Relaxed structures from a DFT study of these cases:
- MoO2Cl2 adsorbed on a full inhibitor layer of (dimethylamino)trimethylsilane (bound by SiMe3(NMe2) + H* → SiC3H9* + C2H7N; 3.0 per nm²), less one molecule per cell, on hydroxylated monoclinic ZrO2(-111), with 4.5 bridging OH per nm²
- the reaction O-H* + MoO2Cl2 → O-MoO2Cl* + HCl at a full inhibitor layer of (dimethylamino)trimethylsilane (bound by SiMe3(NMe2) + H* → SiC3H9* + C2H7N; 3.0 per nm²), less one molecule per cell, on hydroxylated monoclinic ZrO2(-111), with 4.5 bridging OH per nm²
- the reaction O-[C3H9Si]* + MoO2Cl2 → O-MoO2Cl* + [C3H9Si]Cl at a full inhibitor layer of (dimethylamino)trimethylsilane (bound by SiMe3(NMe2) + H* → SiC3H9* + C2H7N; 3.0 per nm²), less one molecule per cell, on hydroxylated monoclinic ZrO2(-111), with 4.5 bridging OH per nm²
- the reaction O-H* + MoO2Cl2 → O-MoO2Cl* + HCl at a full inhibitor layer of (dimethylamino)trimethylsilane (bound by SiMe3(NMe2) + H* → SiC3H9* + C2H7N; 3.0 per nm²) on hydroxylated monoclinic ZrO2(-111), with 4.5 bridging OH per nm²
- the reaction O-[C3H9Si]* + MoO2Cl2 → O-MoO2Cl* + [C3H9Si]Cl at a full inhibitor layer of (dimethylamino)trimethylsilane (bound by SiMe3(NMe2) + H* → SiC3H9* + C2H7N; 3.0 per nm²) on hydroxylated monoclinic ZrO2(-111), with 4.5 bridging OH per nm²
- MoO2Cl2 adsorbed on a full inhibitor layer of (dimethylamino)trimethylsilane (bound by SiMe3(NMe2) + H* → SiC3H9* + C2H7N; 3.0 per nm²) on hydroxylated monoclinic ZrO2(-111), with 4.5 bridging OH per nm²

They can include metastable forms and reference structures, such as a clean host or a free molecule. Learned potentials proposed many of the starting structures, and made any amorphous part.

A slab (C12Cl2H44MoO80Si4Zr36), relaxed in r2SCAN+rVV10 with the first 45 atoms held:
179
Lattice="11.9703 0 0 -4.9808 11.1149 0 0 0 30" pbc="T T F"
H 0.136 2.003 6.001
H 6.455 5.707 6.001
H 0.808 9.414 6
H 7.439 2.711 6.131
H 1.79 6.416 6.131
H -3.862 10.115 6.135
O -0.314 2.757 6.399
O 6.005 6.461 6.4
O 0.357 10.167 6.4
O 7.946 3.331 6.665
O 2.297 7.037 6.664
O -3.355 10.739 6.665
O 10.665 0.424 7.316
O 5.014 4.129 7.315
O -0.636 7.834 7.316
O 4.149 0.677 7.63
O 8.146 0.699 7.563
Zr 9.684 2.355 7.648
O -1.501 4.382 7.631
O 2.496 4.404 7.561
Zr 4.033 6.059 7.648
O -3.155 8.109 7.562
O 4.819 8.087 7.63
Zr -1.617 9.764 7.648
Zr 3.741 2.632 8.046
Zr -1.91 6.337 8.046
Zr 4.411 10.042 8.046
Zr 6.226 0.108 8.101
Zr 0.575 3.813 8.1
Zr 6.894 7.518 8.101
O 1.751 2.014 8.175
O 8.07 5.719 8.178
O 2.42 9.424 8.178
Zr 0.501 0.4 8.405
Zr 6.821 4.106 8.405
Zr 1.17 7.811 8.405
O 5.89 2.14 8.743
O 0.24 5.845 8.743
O 6.559 9.55 8.743
O -0.659 2.231 9.026
O 5.661 5.936 9.027
O 0.01 9.641 9.027
O 8.57 3.07 9.241
O 2.919 6.775 9.241
O -2.731 10.48 9.241
O 3.792 3.032 9.985
O -1.861 6.715 9.992
O 4.478 10.437 9.985
O 6.68 0.179 10.305
O 1.024 3.89 10.303
O 7.353 7.599 10.316
O 0.25 0.314 10.544
O 6.57 4.029 10.535
O 0.911 7.727 10.541
Zr 5.552 2.038 10.851
Zr -0.099 5.734 10.857
Zr 6.224 9.439 10.859
O 4.251 0.475 11.029
O -1.408 4.166 11.049
O 4.911 7.875 11.018
Zr -0.254 2.322 11.141
Zr 6.049 6.039 11.13
Zr 0.395 9.74 11.154
Zr 8.619 3.538 11.272
Zr 2.959 7.251 11.273
Zr -2.677 10.972 11.259
O 9.763 1.722 11.448
O 4.104 5.455 11.436
O -1.565 9.142 11.407
Zr 8.427 0.157 11.57
Zr 2.767 3.882 11.595
Zr -2.868 7.569 11.597
O 1.82 1.881 11.889
O 8.104 5.56 11.909
O 2.46 9.279 11.89
O 7.301 1.984 12.062
O 1.644 5.697 12.072
O -3.994 9.399 12.107
O 4.569 2.997 12.427
O -1.11 6.632 12.458
O 5.182 10.265 12.453
O -0.142 2.874 13.128
O 6.162 6.606 13.152
O 0.428 10.181 13.167
O -2.286 11.078 13.401
O 8.927 3.623 13.465
O 3.293 7.341 13.467
O 8.131 0.057 13.686
O 2.477 3.786 13.721
O -3.184 7.478 13.721
O 0.194 0.233 14.025
Zr 2.189 9.185 14.033
Zr 1.568 1.747 14.069
Zr 7.861 5.469 14.059
O 0.905 7.625 14.331
Zr -3.556 9.537 14.317
Zr 7.7 2.009 14.378
Zr 4.582 3.326 14.382
Zr 2.081 5.795 14.422
Zr -1.092 7.006 14.422
Zr 5.249 10.739 14.393
O 5.7 1.472 14.475
O 6.615 3.868 14.46
Zr -1.23 3.585 14.613
O 0.095 5.199 14.647
Zr 5.092 7.305 14.662
Zr -0.628 11.003 14.716
O 6.507 8.984 14.829
O 9.841 1.654 14.879
O 4.19 5.38 14.883
O -1.51 8.996 14.921
O 3.355 1.824 15.142
O -2.361 5.407 15.134
O 4.001 9.126 15.09
O 0.426 2.629 15.697
O 6.737 6.284 15.732
O 1.161 10.151 15.688
O -3.042 10.832 15.931
H 1.664 10.878 16.103
H 0.946 3.171 16.3
O 7.618 1.542 16.374
O 2.101 6.134 16.411
H -0.649 7.809 16.824
H 10.735 0.26 16.961
H -1.016 6.044 16.981
H 6.099 3.378 17.057
H 4.518 4.246 17.064
H 9.245 3.879 17.157
H 4.372 10.24 17.165
H -1.272 2.846 17.294
Si 6.363 5.877 17.298
H 4.171 7.097 17.266
H 4.598 0.733 17.432
C -0.512 6.902 17.433
C 5.528 4.208 17.487
Si -2.741 10.945 17.535
C 9.839 0.026 17.553
Si 8.658 1.492 17.636
H 2.073 8.945 17.647
H -0.353 10.075 17.594
C 9.708 3.055 17.711
H 5.516 8.202 17.666
H 8.787 6.035 17.802
Si 1.311 6.6 17.762
C 5.128 7.187 17.799
H 2.115 2.266 17.893
H -3.103 8.538 17.886
C -0.892 10.981 17.876
H 0.514 1.547 18.164
C 1.587 1.402 18.306
H 7.402 9.441 18.269
C 7.874 5.936 18.392
H -1.035 7.108 18.372
C -3.478 9.446 18.366
C 1.945 8.217 18.453
H 5.413 3.991 18.555
H 5.219 10.893 18.556
H 9.865 3.423 18.729
H 0.925 4.336 18.732
H 4.875 7.08 18.859
H 7.961 5.029 18.994
C 1.464 5.239 19.037
H 2.886 8.137 18.994
H -0.756 11.102 18.957
H 7.82 6.785 19.074
H 1.202 8.624 19.146
H 7.087 0.37 19.181
C 7.655 1.305 19.202
H 2.512 4.963 19.186
H 6.944 2.125 19.324
H 1.791 1.389 19.381
H -3.233 9.383 19.431
H 1.058 5.551 20.004
H 8.301 1.281 20.085
O 4.203 9.423 20.73
O 6.484 8.015 20.956
Cl 11.795 0.095 21.276
Mo 5.64 9.321 21.585
Cl 5.197 8.95 23.76

A slab (C12Cl2H44MoO80Si4Zr36), relaxed in r2SCAN+rVV10 with the first 45 atoms held:
179
Lattice="11.9703 0 0 -4.9808 11.1149 0 0 0 30" pbc="T T F"
H 0.136 2.003 6.001
H 6.455 5.707 6.001
H 0.808 9.414 6
H 7.439 2.711 6.131
H 1.79 6.416 6.131
H -3.862 10.115 6.135
O -0.314 2.757 6.399
O 6.005 6.461 6.4
O 0.357 10.167 6.4
O 7.946 3.331 6.665
O 2.297 7.037 6.664
O -3.355 10.739 6.665
O 10.665 0.424 7.316
O 5.014 4.129 7.315
O -0.636 7.834 7.316
O 4.149 0.677 7.63
O 8.146 0.699 7.563
Zr 9.684 2.355 7.648
O -1.501 4.382 7.631
O 2.496 4.404 7.561
Zr 4.033 6.059 7.648
O -3.155 8.109 7.562
O 4.819 8.087 7.63
Zr -1.617 9.764 7.648
Zr 3.741 2.632 8.046
Zr -1.91 6.337 8.046
Zr 4.411 10.042 8.046
Zr 6.226 0.108 8.101
Zr 0.575 3.813 8.1
Zr 6.894 7.518 8.101
O 1.751 2.014 8.175
O 8.07 5.719 8.178
O 2.42 9.424 8.178
Zr 0.501 0.4 8.405
Zr 6.821 4.106 8.405
Zr 1.17 7.811 8.405
O 5.89 2.14 8.743
O 0.24 5.845 8.743
O 6.559 9.55 8.743
O -0.659 2.231 9.026
O 5.661 5.936 9.027
O 0.01 9.641 9.027
O 8.57 3.07 9.241
O 2.919 6.775 9.241
O -2.731 10.48 9.241
O 3.792 3.032 9.985
O -1.861 6.713 9.992
O 4.478 10.436 9.985
O 6.681 0.179 10.306
O 1.025 3.89 10.303
O 7.354 7.6 10.317
O 0.25 0.314 10.544
O 6.569 4.029 10.535
O 0.91 7.727 10.541
Zr 5.551 2.039 10.85
Zr -0.098 5.734 10.856
Zr 6.224 9.439 10.858
O 4.251 0.475 11.029
O 4.911 7.875 11.019
Zr -0.254 2.323 11.143
O -1.406 4.165 11.051
Zr 6.048 6.04 11.132
Zr 0.395 9.741 11.155
Zr 8.619 3.537 11.272
Zr 2.959 7.251 11.273
Zr -2.678 10.974 11.259
O 9.764 1.721 11.45
O 4.103 5.456 11.437
O -1.565 9.143 11.408
Zr 8.426 0.156 11.571
Zr 2.766 3.882 11.597
Zr -2.867 7.569 11.597
O 1.819 1.883 11.891
O 8.104 5.56 11.907
O 2.458 9.278 11.892
O 7.302 1.984 12.063
O 1.643 5.698 12.073
O -3.994 9.4 12.107
O 4.567 2.996 12.428
O -1.113 6.629 12.46
O 5.178 10.262 12.453
O -0.141 2.876 13.133
O 6.161 6.607 13.155
O 0.429 10.185 13.169
O -2.284 11.083 13.397
O 8.932 3.623 13.465
O 3.292 7.343 13.471
O 8.13 0.057 13.686
O 2.477 3.79 13.723
O -3.186 7.477 13.72
O 0.192 0.232 14.013
Zr 2.186 9.187 14.037
Zr 1.568 1.744 14.078
Zr 7.864 5.469 14.057
O 0.901 7.626 14.324
Zr -3.558 9.539 14.309
Zr 7.701 2.009 14.374
Zr 4.582 3.328 14.382
Zr 2.08 5.797 14.423
Zr -1.094 7.008 14.422
Zr 5.247 10.741 14.391
O 5.699 1.472 14.468
O 6.617 3.869 14.454
Zr -1.227 3.586 14.616
O 0.095 5.202 14.651
Zr 5.092 7.308 14.667
Zr -0.629 11.007 14.718
O 6.507 8.988 14.833
O 9.838 1.653 14.885
O 4.19 5.383 14.889
O -1.517 9 14.918
O 3.358 1.832 15.144
O -2.361 5.406 15.138
O 4 9.131 15.092
O 0.421 2.623 15.702
O 6.751 6.284 15.729
O 1.152 10.144 15.699
O -3.038 10.857 15.911
H 1.657 10.876 16.105
H 0.942 3.122 16.341
O 7.606 1.533 16.369
O 2.099 6.149 16.414
H -0.586 7.89 16.791
H -1.055 6.145 16.944
H 10.69 0.242 16.993
H 6.104 3.386 16.991
H 4.509 4.225 17.06
H 9.186 3.884 17.218
H 4.138 7.072 17.206
H 4.329 10.231 17.212
H 10.643 2.854 17.3
Si 6.342 5.879 17.283
C -0.511 6.978 17.4
H 4.549 0.756 17.453
C 5.531 4.196 17.454
Si -2.77 10.933 17.526
C 9.798 0.018 17.594
H 5.471 8.198 17.594
H -0.372 10.1 17.624
Si 8.618 1.484 17.65
C 9.661 3.049 17.743
C 5.091 7.184 17.741
Si 1.282 6.568 17.762
H -3.108 8.509 17.805
H 2.209 8.862 17.821
H 8.752 6.052 17.879
C -0.929 10.998 17.897
H 2.048 2.234 18.02
H 0.438 1.491 18.11
H 7.378 9.394 18.163
C 1.495 1.343 18.331
H -1.038 7.212 18.33
C -3.506 9.402 18.295
C 7.817 5.947 18.431
H 5.444 3.94 18.514
H 0.673 4.306 18.611
C 1.967 8.11 18.577
H 5.185 10.895 18.597
H 9.842 3.389 18.767
H 4.827 7.085 18.796
C 1.32 5.121 18.949
H 4.169 0.017 18.978
H 2.335 4.724 19.033
H 7.887 5.04 19.036
H 7.738 6.8 19.108
H 7.026 0.346 19.158
C 7.57 1.295 19.188
H 2.854 7.93 19.183
H 1.199 8.538 19.229
H 6.828 2.093 19.261
H 1.611 1.267 19.417
H -3.295 9.319 19.364
H 0.985 5.411 19.949
H 8.175 1.307 20.099
O 3.947 2.866 20.436
O 4.28 5.528 20.686
Mo 4.465 4.066 21.486
Cl 6.638 3.759 21.966
Cl 3.196 4.051 23.342

A slab (C12Cl2H44MoO80Si4Zr36), relaxed in r2SCAN+rVV10 with the first 45 atoms held:
179
Lattice="11.9703 0 0 -4.9808 11.1149 0 0 0 30" pbc="T T F"
H 0.136 2.003 6.001
H 6.455 5.707 6.001
H 0.808 9.414 6
H 7.439 2.711 6.131
H 1.79 6.416 6.131
H -3.862 10.115 6.135
O -0.314 2.757 6.399
O 6.005 6.461 6.4
O 0.357 10.167 6.4
O 7.946 3.331 6.665
O 2.297 7.037 6.664
O -3.355 10.739 6.665
O 10.665 0.424 7.316
O 5.014 4.129 7.315
O -0.636 7.834 7.316
O 4.149 0.677 7.63
O 8.146 0.699 7.563
Zr 9.684 2.355 7.648
O -1.501 4.382 7.631
O 2.496 4.404 7.561
Zr 4.033 6.059 7.648
O -3.155 8.109 7.562
O 4.819 8.087 7.63
Zr -1.617 9.764 7.648
Zr 3.741 2.632 8.046
Zr -1.91 6.337 8.046
Zr 4.411 10.042 8.046
Zr 6.226 0.108 8.101
Zr 0.575 3.813 8.1
Zr 6.894 7.518 8.101
O 1.751 2.014 8.175
O 8.07 5.719 8.178
O 2.42 9.424 8.178
Zr 0.501 0.4 8.405
Zr 6.821 4.106 8.405
Zr 1.17 7.811 8.405
O 5.89 2.14 8.743
O 0.24 5.845 8.743
O 6.559 9.55 8.743
O -0.659 2.231 9.026
O 5.661 5.936 9.027
O 0.01 9.641 9.027
O 8.57 3.07 9.241
O 2.919 6.775 9.241
O -2.731 10.48 9.241
O 3.792 3.032 9.985
O -1.861 6.712 9.992
O 4.478 10.438 9.984
O 6.681 0.18 10.306
O 1.026 3.89 10.304
O 7.354 7.598 10.315
O 0.25 0.314 10.543
O 6.57 4.03 10.534
O 0.911 7.727 10.541
Zr 5.552 2.039 10.85
Zr -0.097 5.733 10.857
Zr 6.223 9.438 10.857
O 4.251 0.475 11.028
O -1.407 4.165 11.049
O 4.91 7.875 11.013
Zr -0.253 2.322 11.146
Zr 6.048 6.039 11.131
Zr 0.395 9.741 11.156
Zr 8.62 3.538 11.273
Zr 2.959 7.253 11.271
Zr -2.678 10.974 11.258
O 4.104 5.456 11.438
O -1.565 9.141 11.408
O 9.766 1.721 11.452
Zr 8.426 0.158 11.569
Zr 2.768 3.882 11.597
Zr -2.867 7.568 11.594
O 1.818 1.881 11.893
O 8.104 5.558 11.909
O 2.458 9.279 11.89
O 7.303 1.986 12.061
O 1.644 5.698 12.075
O -3.994 9.398 12.104
O 4.567 2.995 12.427
O -1.111 6.627 12.459
O 5.176 10.258 12.451
O -0.142 2.88 13.134
O 6.164 6.615 13.151
O 0.426 10.183 13.169
O -2.28 11.078 13.396
O 8.935 3.623 13.469
O 3.294 7.347 13.466
O 8.131 0.06 13.684
O 2.478 3.788 13.723
O -3.183 7.477 13.718
O 0.192 0.231 14.002
Zr 2.189 9.19 14.034
Zr 1.57 1.742 14.077
Zr 7.866 5.47 14.058
O 0.902 7.629 14.319
Zr -3.558 9.535 14.306
Zr 7.702 2.011 14.377
Zr 4.583 3.327 14.382
O 6.617 3.871 14.447
Zr 2.083 5.8 14.417
Zr -1.09 7.009 14.421
Zr 5.249 10.743 14.388
O 5.701 1.472 14.467
Zr -1.225 3.586 14.622
O 0.1 5.203 14.661
Zr 5.092 7.31 14.662
Zr -0.631 11.006 14.721
O 6.509 8.989 14.835
O 9.842 1.65 14.887
O 4.19 5.385 14.876
O -1.514 8.994 14.929
O 3.359 1.828 15.144
O -2.358 5.411 15.139
O 4.003 9.133 15.092
O 0.43 2.62 15.701
O 6.742 6.284 15.732
O 1.161 10.155 15.692
O -3.047 10.855 15.902
H 1.662 10.89 16.095
H 0.954 3.128 16.329
O 7.606 1.555 16.373
O 2.12 6.183 16.403
H -0.641 7.779 16.859
H 10.637 0.187 17.019
H 6.08 3.35 16.986
H 4.497 4.217 17.015
H -0.973 6.013 17.031
H 9.248 3.879 17.165
H 4.143 7.043 17.218
H 10.68 2.813 17.274
Si 6.339 5.846 17.281
H 4.249 10.225 17.281
C 5.51 4.173 17.43
H 4.524 0.713 17.481
C -0.483 6.882 17.476
H -0.414 10.046 17.549
Si -2.793 10.894 17.521
C 9.744 0.008 17.634
Si 8.614 1.512 17.66
C 9.705 3.047 17.711
H 5.462 8.158 17.672
H 2.029 9.001 17.67
Si 1.352 6.63 17.771
C 5.085 7.137 17.776
H -3.116 8.463 17.769
H 8.753 5.992 17.855
C -0.953 10.934 17.884
H 0.402 1.434 18.091
H 2.012 2.183 18.063
H 7.352 9.332 18.087
C 1.452 1.287 18.342
C -3.537 9.349 18.251
C 7.822 5.893 18.416
H -1.002 7.091 18.417
H 5.395 3.929 18.49
C 1.955 8.258 18.468
H 5.138 10.905 18.64
H 9.891 3.412 18.725
H 1.062 4.355 18.777
H 4.803 7.003 18.824
H 7.887 4.983 19.016
C 1.603 5.269 19.037
H 2.916 8.202 18.977
H -0.812 11.005 18.967
H 2.669 5.022 19.087
H 7.758 6.743 19.098
H 6.936 0.526 19.191
C 7.572 1.416 19.209
H 1.218 8.628 19.188
H 6.913 2.283 19.295
H -3.358 9.26 19.326
H 1.532 1.186 19.429
O 4.057 2.388 20.007
H 1.275 5.576 20.033
H 8.191 1.369 20.109
Cl 4.924 5.214 21.285
Mo 3.981 3.176 21.484
Cl 1.853 3.221 22.209
O 4.892 2.264 22.554

A slab (C12H44O78Si4Zr36), relaxed in r2SCAN+rVV10 with the first 45 atoms held:
174
Lattice="11.9703 0 0 -4.9808 11.1149 0 0 0 27.5" pbc="T T F"
H 0.136 2.003 6.001
H 6.455 5.707 6.001
H 0.808 9.414 6
H 7.439 2.711 6.131
H 1.79 6.416 6.131
H -3.862 10.115 6.135
O -0.314 2.757 6.399
O 6.005 6.461 6.4
O 0.357 10.167 6.4
O 7.946 3.331 6.665
O 2.297 7.037 6.664
O -3.355 10.739 6.665
O 10.665 0.424 7.316
O 5.014 4.129 7.315
O -0.636 7.834 7.316
O 4.149 0.677 7.63
O 8.146 0.699 7.563
Zr 9.684 2.355 7.648
O -1.501 4.382 7.631
O 2.496 4.404 7.561
Zr 4.033 6.059 7.648
O -3.155 8.109 7.562
O 4.819 8.087 7.63
Zr -1.617 9.764 7.647
Zr 3.741 2.632 8.046
Zr -1.91 6.337 8.046
Zr 4.411 10.042 8.046
Zr 6.226 0.108 8.101
Zr 0.575 3.813 8.1
Zr 6.894 7.518 8.101
O 1.751 2.014 8.175
O 8.07 5.719 8.178
O 2.42 9.424 8.178
Zr 0.501 0.4 8.405
Zr 6.821 4.106 8.405
Zr 1.17 7.811 8.405
O 5.89 2.14 8.743
O 0.24 5.845 8.743
O 6.559 9.55 8.743
O -0.659 2.231 9.026
O 5.661 5.936 9.027
O 0.01 9.641 9.027
O 8.57 3.07 9.241
O 2.919 6.775 9.241
O -2.731 10.48 9.241
O 3.793 3.032 9.985
O -1.861 6.714 9.992
O 4.479 10.437 9.985
O 6.681 0.18 10.306
O 1.025 3.891 10.304
O 7.355 7.599 10.317
O 0.25 0.314 10.545
O 6.57 4.029 10.536
O 0.91 7.727 10.541
Zr 5.552 2.039 10.85
Zr -0.098 5.734 10.857
Zr 6.224 9.439 10.858
O 4.251 0.476 11.029
O -1.408 4.165 11.048
O 4.912 7.874 11.018
Zr -0.254 2.323 11.143
Zr 6.049 6.039 11.131
Zr 0.395 9.74 11.153
Zr 8.619 3.538 11.273
Zr 2.959 7.251 11.272
Zr -2.677 10.973 11.258
O 4.104 5.456 11.437
O -1.564 9.143 11.41
O 9.764 1.722 11.451
Zr 8.426 0.156 11.571
Zr 2.767 3.883 11.597
Zr -2.868 7.568 11.597
O 1.819 1.882 11.891
O 8.104 5.56 11.908
O 2.459 9.278 11.889
O 7.302 1.985 12.065
O 1.643 5.698 12.074
O -3.994 9.399 12.108
O 4.568 2.996 12.428
O -1.114 6.626 12.461
O 5.177 10.261 12.453
O -0.141 2.882 13.131
O 6.161 6.606 13.154
O 0.43 10.188 13.165
O -2.284 11.082 13.399
O 8.931 3.626 13.466
O 3.294 7.343 13.467
O 8.131 0.057 13.686
O 2.477 3.789 13.723
O -3.186 7.478 13.722
O 0.191 0.233 14.009
Zr 2.189 9.187 14.033
Zr 1.568 1.745 14.073
Zr 7.863 5.47 14.06
O 0.9 7.628 14.312
Zr -3.559 9.539 14.31
Zr 7.703 2.01 14.375
Zr 4.583 3.327 14.383
Zr 2.081 5.8 14.421
Zr -1.093 7.01 14.423
Zr 5.248 10.741 14.391
O 5.701 1.473 14.471
O 6.618 3.869 14.462
Zr -1.226 3.588 14.617
O 0.099 5.204 14.662
Zr 5.091 7.306 14.664
Zr -0.625 11.007 14.714
O 6.506 8.987 14.83
O 9.841 1.655 14.88
O 4.189 5.381 14.886
O -1.514 9.001 14.92
O 3.357 1.828 15.143
O -2.36 5.409 15.138
O 4 9.128 15.093
O 0.424 2.621 15.698
O 6.739 6.286 15.736
O 1.157 10.148 15.691
O -3.055 10.849 15.918
H 1.661 10.88 16.097
H 0.945 3.125 16.331
O 7.615 1.525 16.368
O 2.119 6.189 16.405
H -0.606 7.871 16.796
H 10.719 0.242 16.973
H 6.118 3.359 17.049
H 4.534 4.218 17.045
H -1.001 6.112 16.966
H 9.221 3.869 17.165
H 4.361 10.225 17.189
H 10.678 2.841 17.288
Si 6.362 5.862 17.294
H 4.165 7.063 17.262
H 4.566 0.747 17.428
C -0.491 6.97 17.414
C 5.541 4.185 17.475
Si -2.764 10.938 17.527
C 9.826 0.013 17.572
Si 8.645 1.479 17.638
H -0.371 10.09 17.598
C 9.69 3.045 17.713
H 5.493 8.171 17.698
H 2.148 8.968 17.7
H 8.786 6.004 17.818
Si 1.323 6.638 17.757
C 5.114 7.152 17.806
H -3.098 8.523 17.84
C -0.918 10.993 17.876
H 2.075 2.247 17.98
H 0.465 1.515 18.122
H 7.393 9.408 18.215
C 1.526 1.366 18.324
H -1.022 7.191 18.345
C -3.49 9.42 18.327
C 7.866 5.929 18.401
H 5.416 3.966 18.541
C 1.973 8.235 18.491
H 5.215 10.888 18.574
H 9.855 3.409 18.731
H 0.899 4.363 18.675
H 4.849 7.016 18.859
H 4.195 0.005 18.956
H 7.937 5.037 19.026
C 1.442 5.253 19.008
H 7.822 6.799 19.058
H 2.893 8.121 19.064
H 7.052 0.37 19.165
C 7.625 1.301 19.195
H 2.483 4.96 19.173
H 1.214 8.651 19.161
H 6.913 2.122 19.303
H 1.661 1.309 19.408
H -3.259 9.35 19.393
H 1.02 5.548 19.973
H 8.254 1.278 20.088

A slab (C12H44O78Si4Zr36), relaxed in r2SCAN+rVV10 with the first 45 atoms held:
174
Lattice="11.9703 0 0 -4.9808 11.1149 0 0 0 27.5" pbc="T T F"
H 0.136 2.003 6.001
H 6.455 5.707 6.001
H 0.808 9.414 6
H 7.439 2.711 6.131
H 1.79 6.416 6.131
H -3.862 10.115 6.135
O -0.314 2.757 6.399
O 6.005 6.461 6.4
O 0.357 10.167 6.4
O 7.946 3.331 6.665
O 2.297 7.037 6.664
O -3.355 10.739 6.665
O 10.665 0.424 7.316
O 5.014 4.129 7.315
O -0.636 7.834 7.316
O 4.149 0.677 7.63
O 8.146 0.699 7.563
Zr 9.684 2.355 7.648
O -1.501 4.382 7.631
O 2.496 4.404 7.561
Zr 4.033 6.059 7.648
O -3.155 8.109 7.562
O 4.819 8.087 7.63
Zr -1.617 9.764 7.647
Zr 3.741 2.632 8.046
Zr -1.91 6.337 8.046
Zr 4.411 10.042 8.046
Zr 6.226 0.108 8.101
Zr 0.575 3.813 8.1
Zr 6.894 7.518 8.101
O 1.751 2.014 8.175
O 8.07 5.719 8.178
O 2.42 9.424 8.178
Zr 0.501 0.4 8.405
Zr 6.821 4.106 8.405
Zr 1.17 7.811 8.405
O 5.89 2.14 8.743
O 0.24 5.845 8.743
O 6.559 9.55 8.743
O -0.659 2.231 9.026
O 5.661 5.936 9.027
O 0.01 9.641 9.027
O 8.57 3.07 9.241
O 2.919 6.775 9.241
O -2.731 10.48 9.241
O 3.794 3.024 9.988
O -1.861 6.729 9.993
O 4.476 10.437 9.984
O 6.678 0.181 10.303
O 1.028 3.89 10.301
O 7.354 7.592 10.315
O 0.251 0.315 10.543
O 6.571 4.027 10.538
O 0.911 7.726 10.541
Zr 5.55 2.034 10.854
Zr -0.106 5.738 10.86
Zr 6.232 9.437 10.859
O -1.413 4.169 11.028
O 4.916 7.877 11.037
O 4.245 0.472 11.053
Zr -0.257 2.326 11.124
Zr 6.054 6.038 11.132
Zr 0.404 9.735 11.139
Zr 8.617 3.541 11.271
Zr 2.962 7.248 11.268
Zr -2.683 10.947 11.273
O 9.763 1.731 11.443
O 4.101 5.45 11.417
O -1.553 9.14 11.425
Zr 8.431 0.162 11.57
Zr 2.773 3.888 11.59
Zr -2.874 7.575 11.615
O 1.821 1.868 11.884
O 8.111 5.565 11.911
O 2.476 9.275 11.882
O 7.3 1.982 12.068
O 1.645 5.694 12.07
O -4 9.396 12.096
O 4.571 2.996 12.439
O 5.206 10.309 12.448
O -1.13 6.611 12.467
O -0.136 2.907 13.105
O 0.465 10.214 13.14
O 6.144 6.553 13.155
O 8.93 3.62 13.462
O 3.306 7.324 13.461
O -2.34 11.056 13.47
O 8.14 0.056 13.684
O 2.48 3.78 13.717
O -3.18 7.487 13.75
Zr 1.567 1.784 14.026
Zr 2.205 9.172 14.027
Zr 7.862 5.464 14.059
O 0.215 0.239 14.179
O 0.888 7.633 14.229
Zr 7.715 2.009 14.385
Zr 4.576 3.304 14.399
Zr 2.082 5.8 14.418
Zr -1.09 7.02 14.429
Zr -3.571 9.531 14.438
Zr 5.241 10.721 14.394
O 5.709 1.476 14.477
O 6.621 3.857 14.494
Zr -1.225 3.592 14.606
O 0.116 5.214 14.675
Zr 5.078 7.286 14.665
O 6.447 8.942 14.73
Zr -0.568 10.991 14.674
O 9.838 1.668 14.903
O 4.19 5.329 14.907
O -1.476 9.03 14.929
O 3.325 1.755 15.144
O -2.353 5.401 15.139
O 3.988 9.126 15.096
O 0.415 2.649 15.675
O 6.751 6.314 15.7
O 1.18 10.137 15.678
H 1.689 10.872 16.078
H 0.21 1.944 16.298
O 2.219 6.422 16.333
O -3.377 10.354 16.305
O 7.607 1.45 16.365
H -0.557 7.903 16.789
H 10.718 0.161 16.973
H -0.869 6.126 16.955
H 9.227 3.738 17.068
H 6.431 3.53 17.235
H 4.356 10.166 17.214
H 4.389 0.695 17.262
H 4.821 4.292 17.305
Si 6.547 6.039 17.318
H 4.322 7.192 17.339
C -0.398 7.006 17.404
H -0.456 10.047 17.529
H 1.854 2.192 17.616
H 5.654 8.335 17.644
C 4.843 11.074 17.58
Si 8.61 1.397 17.654
H 10.651 2.879 17.685
C 5.85 4.343 17.678
Si 1.431 6.749 17.724
C 9.573 3.011 17.812
C 5.294 7.321 17.834
H 8.554 7.307 17.804
H 2.043 9.132 17.774
Si -2.851 10.824 17.776
C -0.978 10.955 17.834
H 8.908 5.594 17.926
C 8.166 6.352 18.162
C 1.505 1.401 18.282
H -0.938 7.195 18.336
H 0.415 1.457 18.363
H 1.217 4.395 18.445
C 2.021 8.336 18.522
H 5.221 10.846 18.582
H 9.427 3.485 18.786
H 5.808 4.173 18.758
H 4.309 0.041 18.866
C 1.643 5.301 18.884
H 5.081 7.246 18.905
H 3.005 8.268 18.983
H 7.556 9.318 19.014
H 7.057 0.168 19.135
H 2.702 5.105 19.076
C -3.381 9.653 19.137
C 7.572 1.131 19.185
H 8.065 6.413 19.248
H -2.749 8.767 19.198
H 1.898 1.621 19.28
H 6.812 1.909 19.288
H 1.309 8.634 19.299
H 1.154 5.472 19.847
H 8.185 1.134 20.09
H -3.312 10.171 20.098
